Relaxed crystal structures

InSb (I-4m2), relaxed in r2SCAN+rVV10:
{"group": "I-4m2", "cell": {"a": 5.826, "c": 3.191}, "sites": [["In", "2a", 0, 0, 0], ["Sb", "2c", 0, 0.5, 0.25]]}

In5Sb (Cmmm), relaxed in r2SCAN+rVV10:
{"group": "Cmmm", "cell": {"a": 5.3, "b": 13.813, "c": 4.336}, "sites": [["Sb", "2a", 0, 0, 0], ["In", "4i", 0, 0.3344, 0], ["In", "2c", 0.5, 0, 0.5], ["In", "4j", 0, 0.1669, 0.5]]}

In5Sb (Cmmm), relaxed in r2SCAN+rVV10:
{"group": "Cmmm", "cell": {"a": 4.368, "b": 17.056, "c": 4.372}, "sites": [["Sb", "2a", 0, 0, 0], ["In", "2c", 0.5, 0, 0.5], ["In", "4i", 0, 0.1758, 0], ["In", "4j", 0, 0.3211, 0.5]]}

In5Sb (C2/m), relaxed in r2SCAN+rVV10:
{"group": "C2/m", "cell": {"a": 4.429, "b": 16.176, "c": 4.426, "beta": 93.46}, "sites": [["In", "2a", 0, 0, 0], ["In", "8j", 0.2485, 0.1707, 0.7511], ["Sb", "2d", 0, 0.5, 0.5]]}

In5Sb (P6/mmm), relaxed in r2SCAN+rVV10:
{"group": "P6/mmm", "cell": {"a": 5.54, "c": 6.014}, "sites": [["Sb", "1a", 0, 0, 0], ["In", "1b", 0, 0, 0.5], ["In", "2c", "1/3", "2/3", 0], ["In", "2d", "1/3", "2/3", 0.5]]}

In5Sb (P-42m), relaxed in r2SCAN+rVV10:
{"group": "P-42m", "cell": {"a": 4.331, "c": 8.5}, "sites": [["Sb", "1a", 0, 0, 0], ["In", "1d", 0.5, 0.5, 0], ["In", "4n", 0.2496, 0.2496, 0.3411]]}

InSb5 (Immm), relaxed in r2SCAN+rVV10:
{"group": "Immm", "cell": {"a": 4.326, "b": 6.106, "c": 12.976}, "sites": [["In", "2a", 0, 0, 0], ["Sb", "4i", 0, 0, 0.3316], ["Sb", "2d", 0.5, 0, 0.5], ["Sb", "4j", 0.5, 0, 0.1662]]}

InSb5 (P-3m1), relaxed in r2SCAN+rVV10:
{"group": "P-3m1", "cell": {"a": 4.313, "c": 10.656}, "sites": [["In", "1a", 0, 0, 0], ["Sb", "2d", "1/3", "2/3", 0.164], ["Sb", "2d", "1/3", "2/3", 0.6685], ["Sb", "1b", 0, 0, 0.5]]}
